Relaxed structures from a DFT study of a Si dangling bond (backed by three Si, a centre of the Pb family) near the interface of SiO2 on Si(110)

They can include metastable forms and reference structures, such as a clean host or a free molecule. Learned potentials proposed many of the starting structures, and made any amorphous part.

A reaction's end (H7O74Si152, net moment 1 μB), relaxed in r2SCAN:
233
Lattice="10.8886 0 0 0 11.5491 0 -0.1241 0.8352 31.0585" pbc="T T T"
Si 1.527 4.096 0.535
Si 1.503 0.313 0.612
Si 7.928 2.154 0.624
Si 7.962 6.076 0.64
Si 2.87 6.045 0.68
Si 1.439 7.895 0.675
Si 2.726 9.865 0.705
Si 6.632 0.203 0.83
Si 2.909 2.196 0.763
Si 6.673 4.128 0.846
Si 8.074 9.92 0.809
Si 6.692 8.031 0.86
Si 9.505 2.193 2.429
Si 0.031 4.109 2.431
Si 9.522 6.033 2.448
Si 0.015 0.292 2.49
Si -0.004 7.951 2.551
Si 9.545 9.902 2.621
Si 4.073 6.035 2.697
Si 3.995 9.878 2.692
Si 5.349 0.242 2.76
Si 4.054 2.2 2.783
Si 5.402 4.112 2.78
Si 5.384 7.987 2.775
Si 8.186 2.187 4.447
Si 1.295 0.274 4.503
Si 1.289 4.119 4.469
Si 8.189 6.034 4.455
Si 1.3 7.956 4.53
Si 6.819 0.263 4.574
Si 2.637 2.198 4.611
Si 6.838 4.113 4.595
Si 2.656 6.036 4.556
Si 6.83 7.962 4.598
Si 2.638 9.889 4.579
Si 8.182 9.892 4.555
Si 10.854 0.266 6.449
Si 9.501 2.189 6.415
Si 10.849 4.119 6.419
Si 9.498 6.044 6.423
Si 5.425 0.267 6.476
Si 4.06 2.196 6.483
Si 5.434 4.114 6.486
Si 4.06 6.035 6.457
Si 5.425 7.961 6.49
Si 10.856 7.96 6.469
Si 4.058 9.89 6.468
Si 9.508 9.889 6.488
Si 1.336 4.117 8.344
Si 1.346 0.267 8.368
Si 6.776 0.266 8.398
Si 2.701 2.195 8.391
Si 8.137 2.192 8.35
Si 6.779 4.117 8.406
Si 2.705 6.038 8.382
Si 8.133 6.045 8.354
Si 1.348 7.964 8.384
Si 6.77 7.967 8.418
Si 2.709 9.891 8.402
Si 8.135 9.889 8.397
Si 4.062 2.195 10.304
Si 9.509 2.191 10.269
Si -0.03 4.12 10.263
Si 5.416 4.12 10.323
Si 4.062 6.046 10.309
Si 9.508 6.05 10.269
Si -0.016 7.966 10.311
Si 5.416 7.968 10.346
Si 4.061 9.893 10.336
Si 9.515 9.89 10.303
Si -0.022 11.813 10.291
Si 5.415 11.816 10.318
Si 2.679 2.194 12.197
Si 8.144 2.192 12.193
Si 1.335 4.134 12.187
Si 6.794 4.129 12.23
Si 2.706 6.053 12.23
Si 8.152 6.054 12.196
Si 8.157 9.89 12.225
Si 1.333 11.812 12.221
Si 6.791 11.81 12.224
Si 1.333 7.974 12.251
Si 6.785 7.981 12.268
Si 2.703 9.89 12.269
Si 4.092 2.189 14.069
Si 9.52 2.2 14.1
Si -0.026 4.127 14.105
Si 5.422 4.12 14.148
Si 4.099 6.077 14.133
Si 9.507 6.059 14.114
Si -0.031 11.817 14.142
Si 5.421 11.82 14.14
Si -0.029 7.981 14.18
Si 5.436 7.998 14.215
Si 4.051 9.902 14.221
Si 9.497 9.899 14.162
Si 1.46 4.123 15.926
Si 2.764 2.168 15.972
Si 8.22 2.21 16.044
Si 8.097 6.038 15.995
Si 2.727 6.076 16.029
Si 6.772 4.092 16.069
Si 1.301 7.976 16.143
Si 8.095 9.939 16.059
Si 1.322 11.843 16.07
Si 6.765 11.877 16.064
Si 6.747 7.999 16.191
Si 2.682 9.9 16.174
Si 0.202 4.201 17.843
Si 9.512 5.938 17.829
Si 4.123 2.185 17.88
Si 9.655 2.345 17.939
Si 5.434 4.127 18.038
Si 4.035 6.024 17.969
Si 10.673 7.974 17.982
Si 9.433 9.986 17.969
Si -0.014 11.836 18.02
Si 5.439 11.779 18.018
Si 5.335 7.942 18.142
Si 4.001 9.942 18.167
O 8.587 5.509 19.137
O 2.827 2.195 19.2
O 8.608 2.761 19.151
H 2.223 3.005 19.243
H 2.217 1.401 19.255
O 1.188 4.272 19.256
O 3.119 6.056 19.35
O 1.045 11.711 19.344
O 6.364 4.111 19.408
O 8.53 10.122 19.35
O 6.409 11.732 19.35
O 6.114 7.663 19.59
O 3.156 10.213 19.588
Si 7.953 4.134 19.721
Si 1.945 5.392 20.219
Si 0.225 7.933 20.255
Si 7.423 10.862 20.261
Si 1.794 10.639 20.363
O 0.971 9.308 20.724
O 0.972 6.557 20.75
H 9.798 7.94 20.919
Si 6.118 8.181 21.116
O 6.658 9.708 21.099
O 8.282 4.126 21.279
O 8.087 11.897 21.309
O 2.531 4.562 21.461
O 1.97 11.466 21.727
O 4.635 8.209 21.786
O 6.994 7.203 22.087
O 3.071 2.127 22.352
O 4.962 3.983 22.369
Si 3.366 3.709 22.534
Si 8.738 4.597 22.735
Si 7.7 0.832 22.804
O 6.604 2.011 22.803
O 9.199 6.157 22.804
Si 2.09 0.984 22.944
O 9.982 3.712 23.235
Si 8.111 7.27 23.279
O 0.706 1.673 23.42
Si 6.092 3.416 23.401
Si 4.455 8.331 23.394
O 8.428 8.864 23.443
O 9.03 1.276 23.576
O 7.383 4.37 23.617
O 7.017 11.158 23.575
O 3.216 9.283 23.758
Si 10.215 2.287 23.974
O 4.12 6.857 24
O 5.832 8.912 24.033
O 2.937 4.062 24.061
Si 7.237 9.705 24.201
O 2.71 11.781 24.237
O 0.797 10.096 24.586
H 0.353 9.252 24.694
O 5.341 3.277 24.839
O 7.833 6.847 24.838
Si 2.396 10.27 24.751
Si 3.893 3.801 25.358
Si 3.609 6.7 25.536
O 10.14 2.538 25.577
O 2.006 6.962 25.625
O 7.609 9.914 25.759
O 10.293 7.167 25.913
O 9.088 4.885 26.122
O 3.999 5.236 26.107
Si 8.816 6.479 26.079
H 6.719 0.708 26.285
O 3.249 2.677 26.302
O 2.86 10.021 26.285
O 4.372 7.851 26.361
Si 9.469 3.439 26.746
Si 0.812 7.027 26.714
Si 6.785 10.884 26.784
O 5.308 10.289 26.937
Si 4.076 9.282 27.062
O 8.128 2.798 27.399
O 8.136 7.038 27.428
O 1.365 1.294 27.573
Si 2.644 2.263 27.732
O 0.888 5.736 27.651
O 1.028 8.29 27.684
O 10.476 3.577 28.008
O 7.479 10.844 28.242
O 9.86 12.009 28.347
O 2.178 3.613 28.504
O 9.694 9.407 28.494
O 3.739 1.463 28.618
Si 0.8 4.454 28.61
O 3.864 8.905 28.622
O 7.366 4.948 28.694
O 5.922 2.827 28.838
Si 7.444 3.349 28.766
Si 7.41 6.546 28.781
Si 0.538 12.109 28.75
O 5.902 7.141 28.853
Si 0.368 9.166 28.855
O 1.117 10.602 28.915
Si 8.936 10.784 28.89
Si 4.758 7.994 29.63
Si 4.804 2.041 29.69
O 8.296 2.909 30.084
O 8.289 6.974 30.085
O 0.671 1.322 30.174
O 0.564 4.874 30.151
O 0.483 8.492 30.315
O 3.754 6.997 30.421
O 5.533 0.878 30.541
O 8.862 10.863 30.495
O 5.518 8.991 30.644
H 3.541 10.699 30.618
O 4.005 3.021 30.697
H 5.591 5.025 30.771

A reaction's end (H7O74Si152, net moment 1 μB), relaxed in r2SCAN:
233
Lattice="10.8886 0 0 0 11.5491 0 -0.1241 0.8352 31.0585" pbc="T T T"
Si 1.521 4.095 0.521
Si 1.503 0.316 0.604
Si 7.928 2.161 0.629
Si 7.964 6.086 0.643
Si 2.867 6.046 0.672
Si 1.439 7.899 0.668
Si 2.727 9.869 0.699
Si 6.631 0.212 0.836
Si 2.905 2.201 0.761
Si 6.675 4.137 0.845
Si 8.073 9.93 0.802
Si 6.692 8.04 0.857
Si 9.506 2.208 2.43
Si 0.032 4.124 2.426
Si 9.523 6.049 2.449
Si 0.015 0.305 2.485
Si -0.002 7.967 2.548
Si 9.545 9.917 2.616
Si 4.069 6.049 2.692
Si 3.993 9.892 2.689
Si 5.346 0.257 2.763
Si 4.052 2.215 2.781
Si 5.4 4.128 2.776
Si 5.382 8.002 2.772
Si 8.185 2.209 4.445
Si 1.294 0.294 4.499
Si 1.288 4.14 4.467
Si 8.189 6.056 4.453
Si 1.299 7.978 4.529
Si 6.818 0.284 4.575
Si 2.636 2.219 4.609
Si 6.836 4.134 4.59
Si 2.654 6.057 4.552
Si 6.828 7.984 4.595
Si 2.637 9.911 4.576
Si 8.182 9.913 4.553
Si 10.853 0.293 6.447
Si 9.498 2.214 6.413
Si 10.848 4.145 6.417
Si 9.495 6.069 6.423
Si 5.426 0.295 6.478
Si 4.058 2.221 6.481
Si 5.432 4.142 6.481
Si 4.058 6.062 6.454
Si 5.425 7.989 6.487
Si 10.854 7.988 6.468
Si 4.056 9.917 6.466
Si 9.504 9.916 6.492
Si 8.134 2.223 8.347
Si 1.335 4.148 8.346
Si 1.342 0.296 8.368
Si 6.772 0.297 8.406
Si 2.699 2.224 8.391
Si 6.775 4.148 8.402
Si 2.703 6.071 8.379
Si 8.13 6.077 8.353
Si 1.344 7.996 8.385
Si 6.768 7.998 8.419
Si 2.705 9.922 8.399
Si 8.131 9.921 8.408
Si -0.025 0.297 10.293
Si 5.415 0.301 10.33
Si 4.052 2.227 10.31
Si 9.505 2.224 10.266
Si -0.031 4.159 10.271
Si 5.412 4.154 10.319
Si 4.054 6.081 10.308
Si 9.501 6.087 10.271
Si -0.016 8.005 10.315
Si 5.413 8.007 10.347
Si 4.053 9.928 10.339
Si 9.504 9.923 10.326
Si 2.669 2.23 12.206
Si 8.14 2.225 12.188
Si 1.326 4.171 12.202
Si 6.793 4.159 12.222
Si 2.696 6.092 12.227
Si 8.138 6.098 12.193
Si 1.323 11.843 12.23
Si 6.786 11.843 12.246
Si 1.33 8.017 12.26
Si 6.776 8.022 12.274
Si 2.7 9.935 12.275
Si 8.155 9.927 12.264
Si 4.072 2.219 14.08
Si 9.521 2.229 14.085
Si 5.416 4.146 14.129
Si -0.053 4.178 14.11
Si 4.1 6.103 14.12
Si 9.487 6.116 14.113
Si -0.022 8.024 14.203
Si 5.423 8.04 14.22
Si 4.041 9.946 14.231
Si 9.466 9.928 14.233
Si -0.043 11.839 14.153
Si 5.425 11.862 14.171
Si 1.422 4.161 15.937
Si 2.703 2.211 15.956
Si 8.221 2.246 16.017
Si 6.797 4.136 16.026
Si 2.735 6.082 16.008
Si 8.058 6.11 15.976
Si 1.345 7.986 16.141
Si 1.31 11.871 16.08
Si 6.755 11.946 16.111
Si 6.702 8.05 16.216
Si 2.689 9.943 16.196
Si 8.078 9.979 16.176
Si 9.481 5.941 17.787
Si 4.016 2.282 17.879
Si 9.636 2.34 17.923
Si 0.16 4.214 17.86
Si 5.465 4.131 17.966
Si 4.037 6.002 17.951
Si 10.752 7.909 17.985
Si 9.542 9.916 18.036
Si -0.024 11.848 18.038
Si 5.273 7.974 18.176
Si 3.993 10.046 18.207
Si 5.602 11.776 18.185
O 6.858 11.048 18.986
O 8.585 2.758 19.13
O 8.564 5.517 19.105
O 3.082 2.317 19.234
H 5.381 1.293 19.254
H 2.319 1.726 19.306
O 0.923 4.417 19.321
O 3.125 5.88 19.309
O 6.355 4.108 19.364
O 0.952 11.735 19.389
O 6.091 7.641 19.595
O 8.986 9.913 19.61
O 3.104 10.268 19.589
Si 7.94 4.138 19.695
Si 1.919 5.332 20.222
Si 0.291 7.904 20.291
Si 7.685 10.608 20.28
Si 1.741 10.682 20.371
O 0.953 9.326 20.722
O 1.151 6.625 20.82
H 9.862 7.812 20.936
Si 6.149 8.096 21.14
O 6.863 9.545 21.173
O 8.045 11.863 21.233
O 8.269 4.132 21.252
O 2.481 4.49 21.467
O 4.662 8.226 21.784
O 1.932 11.454 21.763
O 6.957 7.08 22.131
O 4.955 3.957 22.346
O 3.103 2.076 22.401
Si 3.358 3.668 22.515
Si 7.693 0.793 22.742
Si 8.732 4.562 22.718
O 6.602 1.974 22.758
O 9.203 6.117 22.827
Si 2.088 0.962 22.974
O 9.973 3.673 23.212
Si 8.095 7.205 23.301
Si 6.084 3.376 23.367
Si 4.458 8.319 23.392
O 8.421 8.798 23.45
O 9.037 1.232 23.499
O 0.714 1.663 23.456
O 7.035 11.117 23.53
O 7.38 4.321 23.6
O 3.212 9.26 23.754
Si 10.197 2.25 23.953
O 2.944 4.048 24.047
O 4.124 6.843 23.991
O 5.829 8.893 24.048
Si 7.244 9.675 24.184
O 2.692 11.748 24.27
H 0.372 9.172 24.609
O 0.788 10.036 24.607
O 5.343 3.231 24.811
Si 2.386 10.232 24.756
O 7.817 6.797 24.862
Si 3.903 3.774 25.333
Si 3.621 6.671 25.528
O 10.081 2.489 25.559
O 2.017 6.938 25.633
O 7.618 9.912 25.739
O 10.297 7.139 25.903
O 9.092 4.858 26.136
O 4.021 5.207 26.09
Si 8.823 6.451 26.086
O 3.262 2.66 26.294
O 2.861 9.98 26.289
H 6.695 12.243 26.258
O 4.384 7.815 26.366
Si 9.46 3.404 26.741
Si 0.814 7.007 26.709
Si 6.783 10.873 26.761
O 5.317 10.257 26.932
Si 4.085 9.25 27.054
O 8.12 2.781 27.414
O 8.161 7.026 27.44
O 1.379 1.276 27.565
O 0.877 5.714 27.649
Si 2.654 2.251 27.721
O 1.016 8.265 27.689
O 10.487 3.534 27.991
O 7.481 10.854 28.22
O 9.868 12.006 28.339
O 2.182 3.597 28.498
O 9.688 9.405 28.495
O 3.746 1.458 28.621
Si 0.797 4.427 28.597
O 3.87 8.887 28.619
O 7.384 4.944 28.715
Si 0.545 12.099 28.74
Si 7.448 3.345 28.776
Si 7.427 6.543 28.789
Si 0.361 9.155 28.849
O 5.923 2.836 28.855
O 5.919 7.136 28.864
O 1.116 10.589 28.912
Si 8.933 10.788 28.877
Si 4.767 7.987 29.629
Si 4.803 2.043 29.693
O 8.301 2.902 30.095
O 0.558 4.85 30.142
O 8.303 6.979 30.095
O 0.676 1.315 30.165
O 0.473 8.493 30.317
O 3.765 6.991 30.426
O 8.85 10.875 30.484
O 5.53 0.883 30.552
O 5.516 8.993 30.645
H 3.544 10.704 30.615
O 4.003 3.025 30.7
H 5.592 5.033 30.771

A reaction's end (H7O74Si152, net moment 1 μB), relaxed in r2SCAN:
233
Lattice="10.8886 0 0 0 11.5491 0 -0.1241 0.8352 31.0585" pbc="T T T"
Si 1.532 4.089 0.537
Si 1.513 0.311 0.617
Si 7.937 2.152 0.625
Si 7.964 6.073 0.642
Si 2.874 6.041 0.679
Si 1.445 7.892 0.675
Si 2.734 9.861 0.71
Si 6.643 0.2 0.838
Si 2.92 2.194 0.772
Si 8.082 9.915 0.81
Si 6.679 4.123 0.852
Si 6.694 8.028 0.859
Si 9.511 2.188 2.437
Si 0.039 4.103 2.439
Si 0.022 0.286 2.496
Si 9.526 6.026 2.452
Si 0.002 7.945 2.553
Si 9.551 9.895 2.626
Si 4.078 6.027 2.7
Si 4.002 9.872 2.698
Si 5.358 0.237 2.768
Si 4.061 2.193 2.796
Si 5.409 4.106 2.789
Si 5.39 7.981 2.778
Si 1.3 0.265 4.511
Si 8.193 2.179 4.458
Si 1.294 4.109 4.483
Si 8.196 6.024 4.463
Si 1.305 7.946 4.535
Si 6.825 0.254 4.584
Si 2.644 2.188 4.625
Si 6.843 4.104 4.606
Si 2.662 6.026 4.561
Si 6.835 7.953 4.603
Si 2.644 9.88 4.584
Si 8.189 9.882 4.562
Si 9.504 2.175 6.432
Si 10.856 4.104 6.437
Si 9.502 6.029 6.436
Si 5.431 0.256 6.486
Si 10.861 0.254 6.46
Si 4.063 2.182 6.503
Si 5.439 4.101 6.5
Si 4.063 6.02 6.467
Si -0.027 7.947 6.477
Si 5.431 7.947 6.496
Si 4.062 9.877 6.476
Si 9.512 9.875 6.498
Si 1.349 0.248 8.383
Si 6.777 0.249 8.413
Si 2.706 2.176 8.419
Si 8.14 2.174 8.372
Si 1.34 4.097 8.371
Si 6.78 4.098 8.426
Si 2.709 6.019 8.395
Si 8.137 6.025 8.369
Si 1.35 7.945 8.396
Si 6.774 7.946 8.428
Si 2.712 9.871 8.41
Si 8.135 9.871 8.409
Si 4.056 2.173 10.346
Si 9.504 2.167 10.301
Si -0.024 4.095 10.301
Si 4.06 6.017 10.328
Si 9.509 6.022 10.289
Si -0.014 7.944 10.323
Si 4.061 9.866 10.348
Si 9.508 9.866 10.321
Si -0.02 11.792 10.307
Si 5.416 11.796 10.335
Si 5.424 4.094 10.352
Si 5.422 7.942 10.359
Si 8.148 2.163 12.239
Si 1.322 4.095 12.243
Si 2.692 6.013 12.242
Si 8.158 6.017 12.219
Si 8.151 9.867 12.246
Si 1.333 11.784 12.24
Si 6.786 11.786 12.244
Si 2.682 2.17 12.258
Si 6.794 4.096 12.268
Si 1.333 7.941 12.267
Si 6.792 7.938 12.283
Si 2.699 9.863 12.276
Si 9.499 6.018 14.15
Si 4.078 2.173 14.151
Si 9.514 2.151 14.163
Si -0.032 4.079 14.179
Si 5.43 4.089 14.195
Si 4.06 6.018 14.157
Si -0.036 7.948 14.196
Si 5.416 7.933 14.21
Si 4.066 9.854 14.207
Si 9.493 9.863 14.18
Si -0.012 11.783 14.171
Si 5.41 11.794 14.154
Si 2.645 6.034 16.027
Si 8.076 5.996 16.019
Si 8.049 9.847 16.048
Si 1.437 11.812 16.035
Si 8.205 2.123 16.108
Si 2.808 2.176 16.115
Si 6.772 4.041 16.135
Si 1.389 4.059 16.067
Si 1.294 7.964 16.148
Si 6.769 11.804 16.061
Si 6.693 7.925 16.195
Si 2.726 9.847 16.158
Si 9.482 5.957 17.864
Si 9.412 9.921 17.919
Si 0.055 11.679 17.89
Si 0.094 4.119 18.006
Si 3.934 6.016 17.956
Si 10.711 7.95 18.015
Si 5.471 11.79 18.015
Si 4.133 2.175 18.101
Si 5.377 4.184 18.075
Si 9.428 2.349 18.162
Si 5.268 7.919 18.156
Si 4.014 9.962 18.163
O 8.14 3.124 18.88
O 8.497 5.779 19.192
H 9.649 1.353 19.281
O 3.035 2.118 19.338
O 2.989 5.993 19.306
O 8.599 10.127 19.345
O 0.848 11.486 19.311
O 6.457 11.693 19.337
O 0.927 4.338 19.42
O 6.155 4.521 19.516
O 6.077 7.66 19.587
O 3.149 10.243 19.555
Si 7.758 4.434 19.725
H 3.308 1.966 20.252
Si 1.859 5.361 20.261
Si 0.263 7.941 20.322
Si 1.773 10.635 20.33
Si 7.473 10.84 20.253
O 1.075 9.261 20.806
O 0.98 6.58 20.857
H 9.811 8.001 20.933
Si 6.125 8.174 21.11
O 6.715 9.681 21.091
O 8.27 4.205 21.224
O 8.107 11.885 21.312
O 2.53 4.594 21.505
O 1.951 11.515 21.667
O 4.646 8.23 21.786
O 6.993 7.191 22.088
O 3.092 2.135 22.296
O 4.969 3.985 22.381
Si 3.371 3.723 22.536
Si 8.738 4.619 22.697
Si 7.715 0.829 22.8
O 6.629 2.019 22.792
O 9.212 6.173 22.811
Si 2.089 1 22.897
O 9.966 3.704 23.177
Si 8.113 7.276 23.277
O 0.726 1.707 23.405
Si 6.109 3.419 23.398
Si 4.457 8.338 23.391
O 8.424 8.87 23.44
O 9.048 1.263 23.578
O 7.394 4.382 23.594
O 7.015 11.166 23.575
O 3.215 9.286 23.754
Si 10.221 2.299 23.945
O 4.123 6.862 23.995
O 5.83 8.919 24.042
O 2.949 4.016 24.077
Si 7.237 9.711 24.199
O 2.722 11.796 24.189
H 0.372 9.27 24.63
O 0.805 10.125 24.587
Si 2.406 10.294 24.731
O 5.374 3.277 24.845
O 7.833 6.857 24.839
Si 3.922 3.791 25.365
O 10.146 2.566 25.55
Si 3.612 6.698 25.53
O 2.006 6.946 25.624
O 7.616 9.921 25.756
O 10.295 7.172 25.922
O 9.083 4.894 26.125
O 4.015 5.236 26.098
Si 8.816 6.488 26.078
H 6.721 0.712 26.293
O 3.295 2.671 26.327
O 2.879 10.053 26.268
O 4.361 7.856 26.359
Si 9.477 3.448 26.734
Si 0.817 7.033 26.714
Si 6.794 10.886 26.786
O 5.322 10.284 26.95
Si 4.076 9.291 27.054
O 8.143 2.8 27.399
O 8.135 7.043 27.431
O 1.377 1.303 27.579
Si 2.659 2.268 27.744
O 0.889 5.755 27.674
O 1.045 8.304 27.673
O 10.49 3.581 27.994
O 7.492 10.847 28.243
O 9.873 12.014 28.355
O 2.189 3.622 28.506
O 9.71 9.41 28.496
O 3.738 1.462 28.645
Si 0.806 4.457 28.61
O 3.864 8.912 28.618
O 7.365 4.946 28.698
O 5.936 2.816 28.846
Si 7.455 3.348 28.765
Si 7.409 6.545 28.78
Si 0.55 12.115 28.754
O 5.902 7.14 28.855
Si 0.385 9.171 28.85
O 1.131 10.609 28.921
Si 8.948 10.786 28.891
Si 4.757 7.998 29.624
Si 4.816 2.039 29.702
O 8.307 2.912 30.087
O 8.289 6.97 30.088
O 0.682 1.325 30.181
O 0.565 4.859 30.159
O 0.5 8.492 30.309
O 3.755 7.001 30.42
O 8.87 10.86 30.499
O 5.539 0.873 30.555
O 5.519 8.99 30.645
H 3.55 10.694 30.625
O 4.024 3.023 30.714
H 5.593 5.024 30.781

A reaction's end (H7O74Si152, net moment 1 μB), relaxed in r2SCAN:
233
Lattice="10.8886 0 0 0 11.5491 0 -0.1241 0.8352 31.0585" pbc="T T T"
Si 1.525 4.095 0.543
Si 1.504 0.315 0.62
Si 7.927 2.155 0.628
Si 7.954 6.075 0.644
Si 2.867 6.046 0.683
Si 1.437 7.895 0.677
Si 2.725 9.865 0.712
Si 6.633 0.202 0.839
Si 2.911 2.198 0.774
Si 8.073 9.918 0.814
Si 6.668 4.127 0.853
Si 6.686 8.031 0.861
Si 9.502 2.193 2.435
Si 0.028 4.107 2.438
Si 0.012 0.291 2.496
Si 9.517 6.031 2.452
Si -0.009 7.949 2.552
Si 9.542 9.901 2.628
Si 4.071 6.033 2.701
Si 3.993 9.877 2.7
Si 5.349 0.241 2.768
Si 4.053 2.198 2.796
Si 5.399 4.111 2.788
Si 5.381 7.986 2.779
Si 1.291 0.271 4.51
Si 8.183 2.185 4.454
Si 1.285 4.117 4.479
Si 8.186 6.031 4.462
Si 1.295 7.953 4.533
Si 6.815 0.26 4.584
Si 2.634 2.195 4.623
Si 6.834 4.11 4.604
Si 2.652 6.033 4.56
Si 6.826 7.959 4.604
Si 2.633 9.887 4.585
Si 8.178 9.889 4.563
Si 9.497 2.185 6.423
Si 10.845 4.114 6.431
Si 9.493 6.039 6.432
Si 5.419 0.263 6.485
Si 10.851 0.262 6.457
Si 4.054 2.191 6.5
Si 5.428 4.11 6.496
Si 4.055 6.031 6.463
Si 5.42 7.957 6.497
Si 10.852 7.956 6.475
Si 4.052 9.886 6.476
Si 9.503 9.885 6.496
Si 1.341 0.263 8.378
Si 6.77 0.263 8.408
Si 2.697 2.191 8.414
Si 8.132 2.188 8.358
Si 1.331 4.112 8.359
Si 6.772 4.111 8.416
Si 2.699 6.033 8.389
Si 8.127 6.039 8.364
Si 1.341 7.959 8.392
Si 6.765 7.962 8.425
Si 2.703 9.885 8.41
Si 8.128 9.884 8.406
Si 4.053 2.191 10.333
Si 9.501 2.187 10.277
Si -0.033 4.113 10.283
Si 5.411 4.113 10.336
Si 4.056 6.038 10.317
Si 9.5 6.041 10.281
Si -0.025 7.959 10.319
Si 4.056 9.888 10.344
Si 9.507 9.885 10.313
Si -0.03 11.81 10.301
Si 5.409 11.813 10.33
Si 5.41 7.961 10.354
Si 2.675 2.186 12.239
Si 8.136 2.186 12.202
Si 1.328 4.125 12.213
Si 6.782 4.12 12.248
Si 2.697 6.043 12.234
Si 8.144 6.043 12.208
Si 8.148 9.885 12.236
Si 1.324 11.807 12.229
Si 6.78 11.805 12.238
Si 1.329 7.966 12.256
Si 6.78 7.972 12.276
Si 2.693 9.888 12.272
Si 4.068 2.179 14.14
Si 9.513 2.194 14.109
Si -0.026 4.117 14.142
Si 9.5 6.048 14.127
Si 4.087 6.067 14.138
Si -0.04 11.81 14.148
Si 5.406 4.108 14.169
Si -0.03 7.967 14.184
Si 5.419 7.994 14.214
Si 4.037 9.896 14.219
Si 9.499 9.883 14.163
Si 5.41 11.813 14.156
Si 8.204 2.204 16.044
Si 1.445 4.116 15.985
Si 8.063 6.041 15.989
Si 2.719 6.065 16.032
Si 2.746 2.163 16.068
Si 6.755 4.083 16.086
Si 8.101 9.914 16.06
Si 1.306 11.836 16.083
Si 6.783 11.851 16.06
Si 1.296 7.963 16.151
Si 6.722 7.994 16.192
Si 2.666 9.892 16.171
Si 9.472 5.942 17.813
Si 4.17 2.143 17.939
Si 9.63 2.353 17.938
Si 0.165 4.221 17.891
Si 4.012 5.998 17.975
Si 10.671 7.953 17.995
Si 9.436 9.968 17.973
Si 5.467 11.743 18.004
Si -0.048 11.847 18.013
Si 5.427 4.114 18.06
Si 5.311 7.922 18.15
Si 3.988 9.93 18.156
O 8.57 2.763 19.145
O 8.559 5.521 19.136
H 2.175 1.433 19.297
O 0.971 4.405 19.348
O 3.07 6.014 19.329
O 1.01 11.749 19.34
O 2.965 2.045 19.38
O 6.345 4.124 19.442
O 8.537 10.095 19.359
O 6.41 11.695 19.358
O 6.109 7.665 19.593
O 3.115 10.211 19.561
Si 7.94 4.142 19.725
Si 1.886 5.414 20.234
H 3.227 2.051 20.332
Si 0.216 7.949 20.278
Si 1.761 10.659 20.332
Si 7.436 10.841 20.266
O 0.901 9.366 20.719
O 1.037 6.652 20.834
H 9.779 7.934 20.922
Si 6.119 8.176 21.119
O 6.676 9.695 21.121
O 8.296 4.128 21.278
O 8.097 11.89 21.304
O 2.518 4.603 21.478
O 1.984 11.494 21.692
O 4.633 8.22 21.782
O 6.982 7.193 22.098
O 3.063 2.155 22.214
O 4.962 3.989 22.372
Si 3.362 3.743 22.521
Si 8.748 4.606 22.732
Si 7.717 0.837 22.795
O 6.614 2.015 22.791
O 9.201 6.167 22.806
Si 2.102 1.011 22.902
O 9.996 3.731 23.238
Si 8.107 7.271 23.281
O 0.737 1.71 23.409
Si 6.103 3.418 23.397
Si 4.451 8.348 23.388
O 8.425 8.865 23.442
O 9.056 1.288 23.552
O 7.391 4.372 23.613
O 7.036 11.171 23.582
O 3.219 9.312 23.747
Si 10.232 2.303 23.966
O 4.104 6.874 23.989
O 5.827 8.928 24.033
O 2.93 3.989 24.06
Si 7.24 9.711 24.199
O 2.77 11.831 24.185
O 0.825 10.199 24.565
H 0.363 9.367 24.682
Si 2.429 10.328 24.731
O 5.353 3.273 24.835
O 7.826 6.848 24.84
Si 3.903 3.785 25.359
Si 3.594 6.706 25.524
O 10.145 2.541 25.571
O 1.99 6.952 25.615
O 7.617 9.914 25.757
O 10.282 7.172 25.921
O 9.084 4.886 26.12
O 3.993 5.236 26.076
Si 8.808 6.48 26.082
O 3.275 2.671 26.32
O 2.882 10.068 26.266
H 6.727 12.255 26.289
O 4.346 7.859 26.353
Si 9.472 3.442 26.745
Si 0.805 7.035 26.713
Si 6.796 10.882 26.787
O 5.322 10.281 26.94
Si 4.074 9.295 27.056
O 8.134 2.8 27.402
O 8.125 7.037 27.43
O 1.366 1.306 27.577
Si 2.648 2.269 27.745
O 0.883 5.757 27.669
O 1.037 8.311 27.663
O 10.483 3.585 28.002
O 7.487 10.842 28.245
O 9.864 12.013 28.355
O 2.183 3.628 28.5
O 9.705 9.41 28.495
O 3.731 1.463 28.637
Si 0.801 4.463 28.614
O 3.859 8.916 28.615
O 7.352 4.946 28.691
O 5.923 2.817 28.84
Si 7.442 3.348 28.767
Si 7.397 6.545 28.783
O 5.89 7.142 28.848
Si 0.38 9.173 28.85
Si 0.542 12.117 28.756
O 1.126 10.611 28.914
Si 8.943 10.784 28.897
Si 4.749 8.001 29.626
Si 4.805 2.04 29.702
O 8.295 2.914 30.087
O 8.277 6.971 30.086
O 0.676 1.328 30.179
O 0.562 4.869 30.158
O 0.5 8.491 30.304
O 3.743 7.006 30.417
O 8.865 10.859 30.502
O 5.531 0.875 30.551
O 5.514 8.993 30.642
H 3.539 10.698 30.625
O 4.009 3.025 30.707
H 5.586 5.027 30.777
